Relaxed structures from a DFT study of Fe on Y's site in YAl3N4 (Cm)

They can include metastable forms and reference structures, such as a clean host or a free molecule. Learned potentials proposed many of the starting structures, and made any amorphous part.

A periodic cell (Al54FeN72Y17, charge +1, atomic moments summing to 3.7 μB), relaxed in r2SCAN:
144
Lattice="-6.4205 -3.2708 -10.0826 -5.9223 -11.4476 0.0128 -11.8446 6.5415 0.0256" pbc="T T T"
Y -12.32 -11.577 -10.068
N -12.193 -13.388 -8.829
N -12.182 -9.893 -8.769
N -18.112 -1.555 -8.761
N -18.12 1.942 -8.821
N -18.089 -8.162 -8.721
N -12.188 -6.571 -8.743
N -18.122 -4.88 -8.73
N -12.208 -3.28 -8.748
N -12.199 -0.005 -8.738
N -15.438 -9.82 -8.613
N -21.284 -8.175 -8.56
N -9.526 -8.189 -8.633
N -15.439 -6.535 -8.615
N -21.398 -4.943 -8.603
N -9.524 -4.9 -8.632
N -15.455 -3.255 -8.62
N -9.524 -1.649 -8.634
N -15.48 0.041 -8.622
Al -10.484 -9.833 -8.003
Al -16.388 -8.173 -7.981
Al -22.28 -6.616 -7.978
Al -10.488 -6.556 -8
Al -16.411 -4.897 -7.989
Al -10.513 -3.276 -7.998
Al -16.413 -1.612 -7.994
Al -10.491 0 -8
Al -16.364 1.716 -7.998
Al -13.667 -9.837 -7.658
Al -7.785 -4.829 -7.671
Al -7.785 -1.715 -7.671
Al -19.543 -8.169 -7.583
Al -13.674 -6.554 -7.634
Al -19.592 -4.9 -7.608
Al -13.686 -3.275 -7.631
Al -19.595 -1.613 -7.649
Al -13.677 0.006 -7.62
N -13.503 -11.513 -6.728
N -7.587 -6.48 -6.743
N -13.543 -8.208 -6.648
N -19.461 -6.526 -6.603
N -13.553 -4.919 -6.64
N -7.642 -3.271 -6.625
N -19.474 -3.241 -6.638
N -13.567 -1.635 -6.639
N -13.529 1.634 -6.629
N -5.11 -1.651 -6.18
N -16.967 1.657 -6.164
N -11.035 -9.825 -6.133
N -16.958 -8.173 -6.105
N -11.032 -6.549 -6.123
N -16.97 -4.894 -6.115
N -11.066 -3.276 -6.134
N -16.969 -1.622 -6.127
N -11.031 -0.01 -6.124
Al -11.915 -11.465 -5.651
Al -11.926 -8.187 -5.615
Al -17.845 -6.532 -5.585
Al -11.941 -4.918 -5.611
Al -17.855 -3.258 -5.608
Al -6.014 -3.266 -5.623
Al -11.946 -1.636 -5.613
Al -17.842 0.021 -5.638
Al -11.919 1.629 -5.6
Y -9.075 -6.538 -5.077
Y -9.077 0.003 -5.083
Y -9.106 -9.825 -5.022
Y -15.032 -8.15 -5.01
Y -20.956 -6.53 -4.99
Y -15.049 -4.908 -5.018
Y -9.153 -3.27 -5.026
Y -15.052 -1.662 -5.004
Y -15.041 1.634 -5.033
N -8.972 -8.164 -3.707
N -8.985 -4.921 -3.701
N -8.983 -1.614 -3.707
N -14.908 -0.005 -3.685
N -8.981 1.63 -3.713
N -14.884 3.269 -3.682
N -8.925 -11.447 -3.637
N -12.24 -8.174 -3.563
N -14.941 -6.515 -3.627
N -6.311 -6.528 -3.611
N -12.248 -4.911 -3.564
N -14.948 -3.302 -3.625
N -6.297 -3.262 -3.588
N -12.253 -1.65 -3.57
N -6.295 -0.002 -3.602
N -12.231 1.626 -3.57
N -18.138 -6.539 -3.537
N -18.146 -3.264 -3.548
Al -7.266 -8.164 -2.957
Al -7.276 -4.9 -2.96
Al -7.276 -1.631 -2.964
Al -7.276 1.637 -2.965
Al -13.214 -6.53 -2.92
Al -19.056 -4.904 -2.889
Al -13.22 -3.287 -2.923
Al -13.201 -0.008 -2.943
Al -13.18 3.263 -2.935
Al -10.451 -8.173 -2.586
Al -10.467 -4.918 -2.585
Al -4.519 -3.261 -2.593
Al -10.469 -1.635 -2.592
Al -16.391 0.013 -2.577
Al -4.525 0.003 -2.596
Al -10.464 1.622 -2.594
Al -16.423 -6.542 -2.524
Al -16.431 -3.27 -2.525
N -10.287 -9.821 -1.594
N -10.341 -6.55 -1.588
N -4.408 -4.894 -1.615
N -10.344 -3.274 -1.606
N -16.289 -1.613 -1.573
N -4.364 -1.617 -1.598
N -10.335 -0.007 -1.606
N -10.356 3.248 -1.59
N -16.425 -4.905 -1.397
N -7.81 -8.17 -1.08
N -13.799 -6.522 -1.053
N -7.835 -4.906 -1.092
N -13.802 -3.288 -1.053
N -7.828 -1.634 -1.095
N -13.762 -0.007 -1.072
N -7.833 1.64 -1.093
N -13.729 3.267 -1.059
N -1.735 0.003 -0.998
Al -8.684 -9.814 -0.55
Al -8.72 -6.543 -0.569
Al -8.725 -3.27 -0.578
Al -14.657 -1.63 -0.558
Al -2.759 -1.631 -0.557
Al -8.722 -0.001 -0.579
Al -14.638 1.637 -0.559
Al -8.731 3.268 -0.575
Al -14.697 -4.904 -0.487
Y -11.851 -6.533 0.019
Y -5.906 -4.95 -0.005
Y -11.847 -3.255 0.011
Y -5.898 -1.657 -0.007
Y -11.826 0.041 0.006
Fe -0.021 0.002 -0.005
Y -5.896 1.632 -0.013
Y -11.813 3.401 0.024

A periodic cell (Al54FeN72Y17, charge +3, atomic moments summing to 1.9 μB), relaxed in r2SCAN:
144
Lattice="-6.4205 -3.2708 -10.0826 -5.9223 -11.4476 0.0128 -11.8446 6.5415 0.0256" pbc="T T T"
Y -12.314 -11.532 -10.044
Y -18.226 0.084 -10.038
N -12.216 -13.428 -8.907
N -18.141 1.981 -8.901
N -12.183 -9.863 -8.753
N -18.099 -8.16 -8.715
N -12.196 -6.56 -8.732
N -18.131 -4.888 -8.71
N -12.215 -3.281 -8.741
N -18.112 -1.585 -8.743
N -12.207 -0.004 -8.737
N -15.446 -9.812 -8.611
N -9.528 -8.189 -8.627
N -15.444 -6.534 -8.613
N -21.41 -4.939 -8.601
N -9.528 -4.905 -8.635
N -15.456 -3.262 -8.619
N -9.531 -1.641 -8.638
N -15.492 0.035 -8.627
N -21.28 -8.174 -8.547
Al -10.485 -9.818 -7.987
Al -16.394 -8.165 -7.979
Al -22.226 -6.603 -7.971
Al -10.503 -6.568 -7.985
Al -16.411 -4.901 -7.982
Al -10.531 -3.276 -7.989
Al -16.407 -1.632 -7.985
Al -10.507 0.02 -7.992
Al -16.309 1.702 -7.999
Al -13.679 -9.818 -7.657
Al -7.823 -4.841 -7.674
Al -7.828 -1.702 -7.675
Al -19.528 -8.169 -7.556
Al -13.684 -6.548 -7.625
Al -19.593 -4.896 -7.587
Al -13.695 -3.279 -7.625
Al -19.606 -1.627 -7.645
Al -13.673 -0.002 -7.61
N -7.584 -6.474 -6.764
N -13.501 -11.517 -6.749
N -7.623 -3.27 -6.675
N -13.551 -8.204 -6.633
N -19.485 -6.525 -6.573
N -13.562 -4.917 -6.623
N -19.489 -3.239 -6.609
N -13.571 -1.639 -6.635
N -13.546 1.628 -6.62
N -5.118 -1.648 -6.219
N -16.978 1.657 -6.212
N -11.031 -9.824 -6.12
N -16.97 -8.173 -6.1
N -11.032 -6.55 -6.113
N -16.971 -4.895 -6.102
N -11.056 -3.278 -6.127
N -16.96 -1.622 -6.119
N -11.038 -0.008 -6.12
Al -11.919 -11.456 -5.662
Al -11.929 -8.185 -5.603
Al -17.846 -6.534 -5.588
Al -11.942 -4.919 -5.601
Al -17.85 -3.255 -5.613
Al -6.009 -3.264 -5.648
Al -11.946 -1.639 -5.608
Al -17.842 0.014 -5.649
Al -11.928 1.626 -5.59
Y -9.07 -6.541 -5.077
Y -9.081 0.008 -5.092
Y -9.135 -13.05 -4.988
Y -9.113 -9.841 -4.986
Y -15.04 -8.14 -5.002
Y -15.052 -4.91 -4.997
Y -9.132 -3.268 -5.04
Y -15.04 -1.673 -4.991
Y -15.059 1.635 -5.03
N -8.967 -8.165 -3.696
N -8.987 -4.917 -3.712
N -8.983 -1.614 -3.721
N -14.912 -0.005 -3.686
N -8.98 1.632 -3.716
N -14.88 3.276 -3.685
N -8.876 -11.451 -3.562
N -14.957 -6.51 -3.588
N -6.308 -6.521 -3.62
N -12.261 -4.912 -3.553
N -14.966 -3.312 -3.582
N -6.285 -3.257 -3.61
N -12.266 -1.657 -3.567
N -6.27 -0.004 -3.6
N -12.232 1.624 -3.564
N -12.239 -8.174 -3.546
N -18.121 -6.546 -3.517
N -18.131 -3.256 -3.528
Al -7.278 -4.895 -2.966
Al -7.277 -1.629 -2.972
Al -7.276 1.637 -2.963
Al -7.265 -8.145 -2.949
Al -13.213 -6.528 -2.905
Al -18.988 -4.905 -2.922
Al -13.218 -3.292 -2.906
Al -13.202 -0.011 -2.94
Al -13.181 3.246 -2.93
Al -10.449 -8.164 -2.577
Al -10.467 -4.914 -2.587
Al -4.514 -3.26 -2.59
Al -10.469 -1.641 -2.599
Al -16.394 0.031 -2.579
Al -4.513 0.004 -2.566
Al -10.464 1.599 -2.595
Al -16.439 -6.615 -2.523
Al -16.451 -3.197 -2.524
N -10.255 -9.823 -1.57
N -10.339 -6.544 -1.585
N -4.405 -4.885 -1.612
N -10.346 -3.274 -1.609
N -16.296 -1.587 -1.554
N -4.334 -1.615 -1.575
N -10.334 -0.019 -1.608
N -10.362 3.221 -1.572
N -16.499 -4.904 -1.283
N -7.794 -8.148 -1.067
N -7.832 -4.897 -1.098
N -7.823 -1.635 -1.105
N -13.758 -0.013 -1.066
N -7.83 1.638 -1.092
N -13.82 -6.514 -1.035
N -13.819 -3.296 -1.031
N -13.715 3.25 -1.049
N -1.601 0.005 -0.92
Al -8.722 -6.519 -0.565
Al -8.726 -3.266 -0.582
Al -8.72 -0.008 -0.582
Al -8.728 3.254 -0.566
Al -8.689 -9.74 -0.51
Al -2.765 -1.702 -0.515
Al -14.655 -1.622 -0.545
Al -14.639 1.621 -0.549
Al -14.651 -4.903 -0.424
Fe -5.928 -11.445 0.007
Y -11.849 -6.529 0.023
Y -5.91 -4.929 -0.003
Y -11.838 -3.254 0.016
Y -5.906 -1.654 -0.004
Y -11.817 0.021 0.01
Y -5.899 1.63 -0.008

A periodic cell (Al54FeN72Y17, atomic moments summing to 4.6 μB), relaxed in r2SCAN:
144
Lattice="-6.4205 -3.2708 -10.0826 -5.9223 -11.4476 0.0128 -11.8446 6.5415 0.0256" pbc="T T T"
Y -12.325 -11.547 -10.068
Y -12.327 -8.217 -10.065
Y -18.269 -6.537 -10.051
Y -12.312 -4.922 -10.069
Y -18.248 -3.235 -10.053
Y -18.271 -9.797 -10.042
N -12.194 -13.29 -8.822
N -18.121 1.842 -8.815
N -12.184 -9.875 -8.738
N -18.092 -8.163 -8.698
N -12.19 -6.568 -8.724
N -18.118 -4.887 -8.712
N -12.2 -3.28 -8.724
N -18.112 -1.572 -8.73
N -12.195 -0.001 -8.719
N -15.439 -9.817 -8.594
N -9.525 -8.186 -8.617
N -15.439 -6.535 -8.593
N -21.38 -4.933 -8.585
N -9.525 -4.904 -8.616
N -15.449 -3.257 -8.599
N -9.524 -1.643 -8.615
N -15.461 0.03 -8.601
N -21.301 -8.176 -8.545
Al -10.482 -9.834 -7.987
Al -16.391 -8.174 -7.961
Al -22.333 -6.603 -7.989
Al -10.484 -6.55 -7.985
Al -16.41 -4.896 -7.97
Al -10.495 -3.275 -7.981
Al -16.412 -1.609 -7.974
Al -10.485 -0.004 -7.982
Al -16.417 1.7 -8.008
Al -7.742 -4.85 -7.673
Al -7.742 -1.696 -7.672
Al -13.666 -9.839 -7.628
Al -19.563 -8.172 -7.575
Al -13.672 -6.554 -7.613
Al -19.597 -4.902 -7.597
Al -13.681 -3.274 -7.611
Al -19.595 -1.613 -7.619
Al -13.68 0.004 -7.608
N -13.525 -11.497 -6.676
N -7.611 -6.496 -6.693
N -13.546 -8.202 -6.625
N -19.457 -6.53 -6.594
N -13.551 -4.917 -6.624
N -7.636 -3.272 -6.625
N -19.474 -3.249 -6.62
N -13.562 -1.636 -6.619
N -13.527 1.632 -6.615
N -5.119 -1.647 -6.158
N -11.037 -9.823 -6.113
N -16.955 -8.173 -6.085
N -11.042 -6.547 -6.11
N -16.97 -4.894 -6.098
N -11.06 -3.275 -6.113
N -16.97 -1.623 -6.104
N -11.038 -0.008 -6.107
N -16.977 1.65 -6.142
Al -11.926 -11.464 -5.628
Al -11.928 -8.187 -5.597
Al -17.849 -6.533 -5.569
Al -11.94 -4.914 -5.594
Al -17.859 -3.259 -5.587
Al -6.016 -3.267 -5.619
Al -11.942 -1.636 -5.595
Al -17.855 0.019 -5.616
Al -11.922 1.633 -5.585
Y -9.095 -0.006 -5.05
Y -9.105 -9.829 -5.008
Y -15.032 -8.156 -4.987
Y -20.963 -6.529 -4.993
Y -9.095 -6.533 -5.049
Y -15.048 -4.907 -5.001
Y -9.136 -3.269 -5.023
Y -15.052 -1.654 -4.99
Y -15.052 1.635 -5.033
N -8.975 -8.166 -3.688
N -8.986 -4.91 -3.679
N -8.98 -1.627 -3.68
N -14.904 0.003 -3.674
N -8.973 1.627 -3.686
N -14.891 3.268 -3.678
N -8.933 -11.453 -3.635
N -14.932 -6.517 -3.619
N -6.312 -6.53 -3.587
N -14.939 -3.296 -3.62
N -6.3 -3.265 -3.57
N -6.295 -0.003 -3.578
N -12.227 1.628 -3.552
N -12.237 -8.173 -3.545
N -18.141 -6.542 -3.527
N -12.244 -4.908 -3.547
N -18.149 -3.266 -3.535
N -12.249 -1.648 -3.55
Al -7.268 -8.168 -2.941
Al -13.213 -6.531 -2.903
Al -19.066 -4.907 -2.868
Al -7.276 -4.901 -2.943
Al -13.219 -3.284 -2.906
Al -7.272 -1.634 -2.942
Al -13.2 -0.002 -2.927
Al -7.269 1.634 -2.94
Al -13.187 3.266 -2.927
Al -10.45 -8.177 -2.565
Al -10.468 -4.914 -2.566
Al -4.52 -3.265 -2.58
Al -10.467 -1.636 -2.571
Al -16.388 0.006 -2.562
Al -4.524 0 -2.58
Al -10.46 1.627 -2.573
Al -16.414 -6.533 -2.504
Al -16.419 -3.283 -2.505
N -10.297 -9.823 -1.578
N -10.346 -6.547 -1.572
N -4.413 -4.9 -1.6
N -10.343 -3.273 -1.582
N -16.268 -1.619 -1.57
N -4.375 -1.623 -1.588
N -10.332 -0.006 -1.585
N -10.337 3.253 -1.583
N -16.397 -4.907 -1.418
N -7.83 -8.172 -1.072
N -7.838 -4.907 -1.072
N -7.828 -1.635 -1.071
N -13.76 -0.003 -1.058
N -7.827 1.639 -1.07
N -13.752 3.27 -1.059
N -13.789 -6.522 -1.037
N -13.792 -3.286 -1.038
N -1.773 0.002 -1.001
Al -8.724 -6.546 -0.553
Al -8.724 -3.271 -0.555
Al -8.719 0 -0.556
Al -8.728 3.272 -0.553
Al -8.682 -9.824 -0.537
Al -14.705 -4.903 -0.474
Al -14.653 -1.632 -0.54
Al -2.76 -1.621 -0.548
Al -14.641 1.639 -0.547
Fe -0.027 0.001 -0.016
Y -5.889 1.632 0.012
Y -11.824 3.37 0.02

A periodic cell (Al54FeN72Y17, charge +2, atomic moments summing to 2.8 μB), relaxed in r2SCAN:
144
Lattice="-6.4205 -3.2708 -10.0826 -5.9223 -11.4476 0.0128 -11.8446 6.5415 0.0256" pbc="T T T"
Y -12.311 -11.566 -10.052
Y -18.224 0.119 -10.046
N -12.214 -13.417 -8.851
N -12.182 -9.883 -8.76
N -18.114 -1.564 -8.755
N -18.141 1.971 -8.845
N -18.097 -8.162 -8.725
N -12.189 -6.566 -8.738
N -18.131 -4.885 -8.727
N -12.209 -3.281 -8.747
N -12.204 -0.006 -8.741
N -15.441 -9.818 -8.611
N -21.295 -8.175 -8.558
N -9.527 -8.191 -8.63
N -15.442 -6.535 -8.614
N -21.413 -4.947 -8.604
N -9.518 -4.901 -8.633
N -15.458 -3.257 -8.621
N -9.519 -1.647 -8.636
N -15.496 0.043 -8.627
Al -10.485 -9.828 -7.994
Al -16.394 -8.171 -7.986
Al -22.272 -6.615 -7.969
Al -10.492 -6.562 -7.992
Al -16.414 -4.9 -7.992
Al -10.519 -3.277 -7.994
Al -16.414 -1.619 -7.991
Al -10.498 0.009 -7.998
Al -16.357 1.714 -7.992
Al -13.671 -9.83 -7.654
Al -7.794 -4.829 -7.66
Al -7.795 -1.714 -7.66
Al -19.542 -8.17 -7.577
Al -13.677 -6.551 -7.632
Al -19.598 -4.901 -7.604
Al -13.69 -3.277 -7.632
Al -19.6 -1.617 -7.648
Al -13.68 0.003 -7.62
N -13.5 -11.514 -6.73
N -7.586 -6.478 -6.748
N -13.543 -8.206 -6.641
N -19.475 -6.529 -6.596
N -13.557 -4.918 -6.635
N -7.639 -3.27 -6.626
N -19.483 -3.242 -6.631
N -13.571 -1.636 -6.642
N -13.539 1.632 -6.63
N -5.113 -1.65 -6.186
N -16.973 1.659 -6.175
N -11.03 -9.825 -6.123
N -16.965 -8.176 -6.11
N -11.03 -6.549 -6.118
N -16.973 -4.896 -6.116
N -11.065 -3.277 -6.134
N -16.966 -1.621 -6.125
N -11.036 -0.011 -6.126
Al -11.915 -11.461 -5.649
Al -11.925 -8.187 -5.608
Al -17.847 -6.537 -5.598
Al -11.943 -4.92 -5.609
Al -17.854 -3.256 -5.619
Al -6.014 -3.264 -5.619
Al -11.95 -1.638 -5.615
Al -17.842 0.019 -5.639
Al -11.924 1.626 -5.602
Y -9.072 -6.538 -5.074
Y -9.081 0.003 -5.087
Y -9.117 -13.063 -5.003
Y -9.104 -9.832 -5.005
Y -15.038 -8.15 -5.013
Y -15.053 -4.911 -5.017
Y -9.154 -3.27 -5.024
Y -15.049 -1.665 -5.003
Y -15.047 1.634 -5.031
N -8.967 -8.165 -3.7
N -8.985 -4.921 -3.7
N -8.982 -1.612 -3.709
N -14.911 -0.007 -3.687
N -8.98 1.631 -3.716
N -14.88 3.272 -3.681
N -8.895 -11.449 -3.599
N -14.948 -6.515 -3.617
N -6.309 -6.523 -3.613
N -12.254 -4.913 -3.559
N -18.14 -3.257 -3.553
N -14.958 -3.309 -3.613
N -6.287 -3.256 -3.585
N -12.26 -1.657 -3.569
N -6.277 -0.002 -3.591
N -12.231 1.622 -3.571
N -12.236 -8.175 -3.549
N -18.13 -6.548 -3.543
Al -7.262 -8.152 -2.954
Al -7.275 -4.896 -2.957
Al -7.277 -1.629 -2.963
Al -7.277 1.637 -2.964
Al -13.217 -6.529 -2.917
Al -19.008 -4.906 -2.924
Al -13.223 -3.293 -2.92
Al -13.203 -0.012 -2.943
Al -13.177 3.251 -2.936
Al -10.444 -8.17 -2.579
Al -10.467 -4.918 -2.582
Al -4.511 -3.26 -2.587
Al -10.47 -1.637 -2.593
Al -16.393 0.022 -2.578
Al -4.512 0.003 -2.58
Al -10.465 1.61 -2.598
Al -16.435 -6.581 -2.539
Al -16.446 -3.233 -2.54
N -10.253 -9.827 -1.576
N -10.339 -6.55 -1.582
N -4.403 -4.89 -1.611
N -10.346 -3.274 -1.606
N -16.297 -1.604 -1.569
N -4.33 -1.611 -1.58
N -10.335 -0.011 -1.607
N -10.362 3.237 -1.588
N -16.494 -4.907 -1.38
N -7.795 -8.157 -1.073
N -7.833 -4.901 -1.09
N -7.824 -1.633 -1.095
N -13.761 -0.014 -1.07
N -7.831 1.641 -1.092
N -13.714 3.254 -1.054
N -13.822 -6.514 -1.048
N -13.824 -3.298 -1.048
N -1.623 0.003 -0.99
Al -8.719 -6.53 -0.563
Al -8.725 -3.268 -0.577
Al -14.662 -1.628 -0.555
Al -8.722 -0.003 -0.579
Al -14.636 1.626 -0.552
Al -8.735 3.261 -0.573
Al -8.674 -9.767 -0.521
Al -14.686 -4.905 -0.454
Al -2.749 -1.678 -0.528
Y -11.858 -6.534 0.016
Fe -17.771 -4.904 0.018
Y -5.906 -4.944 -0.002
Y -11.852 -3.255 0.007
Y -5.897 -1.658 -0.007
Y -11.823 0.036 0.007
Y -5.893 1.63 -0.014

A periodic cell (Al27FeN36Y8, charge +3, net moment 2 μB), relaxed in HSE06:
72
Lattice="0 -9.8123 0 9.1326 0 5.0285 -8.6343 -4.9061 5.0669" pbc="T T T"
N 0.104 -8.527 1.125
N 0.105 -1.282 1.126
N 0.14 -4.904 1.272
Al 1.952 -8.24 2.06
Al 1.841 -4.903 2.06
Al 1.951 -1.567 2.059
Al -1.431 -11.386 2.418
Al -1.433 -8.241 2.417
Al -1.356 -4.907 2.375
N -1.193 -6.589 3.329
N -1.194 -3.225 3.331
N -1.22 -9.813 3.408
N 4.706 -4.908 3.427
N 4.783 -8.194 3.487
N 4.778 -1.624 3.488
N 1.295 -1.62 3.848
N 1.299 -8.188 3.85
N 1.287 -4.902 3.917
N -4.637 -9.809 3.967
N -4.651 -6.507 4.013
N -4.651 -3.297 4.012
Al 0.401 -9.809 4.427
Al 0.419 -6.549 4.379
Al 0.417 -3.259 4.379
Al -5.525 -11.443 4.483
Al -5.525 -8.175 4.483
Al 6.354 -8.092 4.536
Al 6.33 -4.903 4.457
Al 6.35 -1.716 4.535
Al -5.508 -4.903 4.61
Y 3.209 -8.153 5.045
Y -2.657 -6.514 5.045
Y -2.659 -3.303 5.047
Y 3.204 -1.659 5.046
Fe 9.113 0 5.018
Y -8.604 -11.509 5.074
Y -2.705 -9.813 5.057
Y -8.605 -8.111 5.073
Y 3.2 -4.908 5.052
N -2.571 -11.475 6.376
N 3.313 -9.813 6.353
N -2.573 -8.153 6.377
N 3.291 -6.515 6.449
N -5.865 -11.479 6.51
N 0.093 -9.811 6.464
N 5.987 -8.167 6.497
N -5.866 -8.14 6.51
N 0.127 -6.556 6.486
N -2.46 -4.909 6.479
N 5.988 -4.904 6.494
N 0.129 -3.254 6.488
N 3.291 -3.298 6.451
N 5.989 -1.641 6.496
N -5.71 -4.903 6.575
Al -0.863 -11.436 7.129
Al 5.003 -9.811 7.124
Al -0.864 -8.187 7.128
Al -0.722 -4.905 7.094
Al 5.02 -6.505 7.161
Al 5.021 -3.304 7.161
Al 1.805 -13.007 7.512
Al -4.018 -11.462 7.523
Al 1.844 -9.815 7.482
Al -4.02 -8.167 7.522
Al 1.804 -6.622 7.509
Al -3.962 -4.909 7.561
N 1.972 -11.423 8.499
N 1.972 -8.206 8.498
N 1.756 -4.905 8.778
N -1.384 -11.427 9.018
N -1.385 -8.19 9.018
N -1.107 -4.902 9.179

A periodic cell (Al27FeN36Y8, charge +1, net moment 4 μB), relaxed in HSE06:
72
Lattice="0 -9.8123 0 9.1326 0 5.0285 -8.6343 -4.9061 5.0669" pbc="T T T"
N 0.128 -8.478 1.228
N 0.131 -1.331 1.228
N 0.144 -4.905 1.253
Al 1.889 -8.252 2.069
Al 1.837 -4.904 2.056
Al 1.89 -1.556 2.069
Al -1.376 -11.375 2.423
Al -1.377 -8.25 2.423
Al -1.333 -4.907 2.38
N -1.176 -6.577 3.341
N -1.175 -3.235 3.341
N 4.717 -4.907 3.417
N -1.232 -9.813 3.467
N 4.754 -8.192 3.465
N 4.754 -1.622 3.464
N 1.3 -8.188 3.907
N 1.292 -4.903 3.922
N 1.3 -1.619 3.908
N -4.649 -9.81 3.975
N -4.637 -6.522 3.993
N -4.639 -3.285 3.991
Al 0.419 -6.547 4.42
Al 6.344 -4.903 4.449
Al 0.419 -3.26 4.42
Al -5.531 -11.454 4.479
Al 0.399 -9.81 4.467
Al -5.531 -8.167 4.479
Al 6.366 -8.177 4.486
Al -5.556 -4.905 4.542
Al 6.366 -1.629 4.486
Y -2.66 -6.527 5.025
Y 3.215 -4.907 5.037
Y -2.661 -3.286 5.024
Y -8.61 -11.538 5.074
Y -2.728 -9.813 5.076
Y 3.22 -8.165 5.051
Y -8.608 -8.083 5.074
Y 3.22 -1.647 5.051
N -2.571 -11.478 6.384
N 3.328 -9.813 6.377
N -2.571 -8.149 6.385
N 3.317 -6.519 6.419
N -2.513 -4.906 6.411
N 3.317 -3.295 6.419
N -5.866 -11.479 6.517
N 0.093 -9.811 6.495
N 6.007 -8.179 6.502
N -5.866 -8.141 6.518
N 0.112 -6.544 6.49
N 6.009 -4.904 6.49
N 0.113 -3.266 6.491
N 6.008 -1.629 6.5
N -5.738 -4.904 6.559
Al -0.858 -11.45 7.135
Al 5.029 -9.811 7.131
Al -0.858 -8.172 7.135
Al 5.04 -6.525 7.141
Al 5.039 -3.285 7.14
Al -0.801 -4.904 7.154
Al -4.031 -11.471 7.519
Al 1.853 -9.815 7.501
Al -4.032 -8.156 7.519
Al 1.833 -6.539 7.526
Al -3.994 -4.907 7.523
Al 1.833 -3.277 7.527
N 1.973 -11.446 8.492
N 1.974 -8.184 8.491
N 1.844 -4.91 8.656
N -1.392 -11.444 9.017
N -1.391 -8.173 9.018
N -1.249 -4.901 9.093
Fe 0.469 -4.905 10.073

A periodic cell (Al27FeN36Y8, net moment 5 μB), relaxed in HSE06:
72
Lattice="0 -9.8123 0 9.1326 0 5.0285 -8.6343 -4.9061 5.0669" pbc="T T T"
N 0.132 -8.356 1.225
N 0.132 -1.454 1.225
N 0.146 -4.906 1.289
Al 1.838 -8.232 2.044
Al 1.838 -1.578 2.044
Al 1.842 -4.905 2.064
Al -1.328 -8.225 2.406
Al -1.327 -4.906 2.412
Al -1.328 -1.587 2.405
N -1.219 -9.812 3.447
N -1.197 -6.564 3.388
N 4.711 -4.907 3.421
N -1.196 -3.248 3.387
N 4.752 -8.188 3.46
N 4.752 -1.626 3.459
N 1.293 -8.183 3.917
N 1.292 -4.904 3.938
N 1.294 -1.626 3.917
N -4.638 -9.81 3.966
N -4.643 -6.521 3.989
N -4.642 -3.286 3.988
Al 0.407 -6.546 4.437
Al 6.333 -4.904 4.449
Al 0.408 -3.263 4.437
Al -5.525 -11.45 4.48
Al 0.398 -9.811 4.457
Al -5.525 -8.171 4.48
Al 6.37 -8.183 4.483
Al -5.571 -4.904 4.542
Al 6.37 -1.626 4.483
Fe 9.104 -9.811 5.014
Y 3.217 -8.158 5.04
Y -2.682 -6.528 5.039
Y 3.215 -4.906 5.039
Y -2.681 -3.285 5.038
Y 3.218 -1.653 5.04
Y -8.615 -11.512 5.059
Y -2.711 -9.813 5.052
Y -8.615 -8.112 5.06
N -2.57 -11.464 6.381
N 3.344 -9.812 6.36
N -2.57 -8.163 6.381
N 3.325 -6.52 6.412
N -2.523 -4.907 6.421
N 3.325 -3.292 6.413
N -5.841 -11.465 6.518
N 0.098 -9.811 6.497
N -5.841 -8.156 6.519
N 6.013 -8.174 6.502
N 0.111 -6.543 6.502
N 6.014 -4.904 6.496
N 0.111 -3.268 6.503
N 6.013 -1.634 6.501
N -5.759 -4.905 6.56
Al -0.86 -11.45 7.134
Al 5.048 -9.81 7.121
Al -0.86 -8.172 7.134
Al 5.046 -6.531 7.139
Al 5.046 -3.279 7.139
Al -0.812 -4.905 7.173
Al -4.035 -11.466 7.513
Al 1.872 -9.813 7.491
Al -4.035 -8.16 7.513
Al 1.846 -6.532 7.536
Al -4.016 -4.907 7.523
Al 1.846 -3.282 7.536
N 1.995 -11.441 8.48
N 1.995 -8.185 8.48
N 1.864 -4.907 8.629
N -1.408 -11.441 9.008
N -1.408 -8.179 9.008
N -1.277 -4.904 9.089

A periodic cell (Al27FeN36Y8, charge -1, net moment 4 μB), relaxed in HSE06:
72
Lattice="0 -9.8123 0 9.1326 0 5.0285 -8.6343 -4.9061 5.0669" pbc="T T T"
N 0.141 -8.31 1.287
N 0.144 -4.906 1.28
N 0.143 -1.5 1.286
Al 1.824 -8.233 2.052
Al 1.838 -4.905 2.057
Al 1.826 -1.576 2.052
Al -1.312 -8.224 2.413
Al -1.316 -4.908 2.418
Al -1.311 -1.59 2.411
N 4.741 -8.183 3.449
N -1.201 -6.555 3.407
N 4.716 -4.908 3.425
N -1.2 -3.258 3.405
N 4.741 -1.632 3.448
N -1.224 -9.814 3.471
N 1.298 -8.182 3.947
N 1.29 -4.904 3.936
N 1.299 -1.626 3.948
N -4.638 -9.809 3.963
N -4.643 -6.526 3.98
N -4.642 -3.28 3.98
Al 0.405 -3.261 4.45
Al -5.526 -11.45 4.476
Al 0.398 -9.811 4.47
Al -5.527 -8.169 4.477
Al 6.375 -8.201 4.465
Al 0.404 -6.547 4.45
Al -5.598 -4.904 4.521
Al 6.343 -4.904 4.451
Al 6.375 -1.606 4.464
Y 3.225 -8.162 5.04
Y -2.692 -6.534 5.037
Y 3.214 -4.906 5.035
Y -2.691 -3.278 5.036
Y 3.227 -1.647 5.04
Y -8.613 -11.535 5.064
Y -2.719 -9.814 5.059
Y -8.613 -8.088 5.065
N -2.569 -11.462 6.387
N 3.349 -9.811 6.368
N -2.569 -8.165 6.387
N 3.339 -6.526 6.396
N -2.537 -4.906 6.394
N 3.339 -3.286 6.396
N -5.83 -11.459 6.517
N 0.099 -9.811 6.51
N -5.83 -8.162 6.518
N 6.016 -8.177 6.505
N 0.105 -6.545 6.498
N 6.02 -4.904 6.498
N 0.105 -3.266 6.499
N 6.016 -1.631 6.503
N -5.758 -4.904 6.559
Al -0.859 -11.452 7.138
Al 5.056 -9.81 7.12
Al -0.859 -8.171 7.139
Al 5.053 -6.535 7.133
Al 5.053 -3.273 7.133
Al -0.83 -4.905 7.176
Al -4.04 -11.464 7.513
Al 1.874 -9.813 7.499
Al -4.04 -8.164 7.513
Al 1.856 -6.519 7.529
Al -4.016 -4.907 7.515
Al 1.855 -3.296 7.529
N 2.001 -11.447 8.473
N 2 -8.181 8.474
N 1.902 -4.908 8.552
N -1.411 -11.445 9.008
N -1.411 -8.175 9.009
N -1.351 -4.903 9.029
Fe 0.453 -4.905 10.068
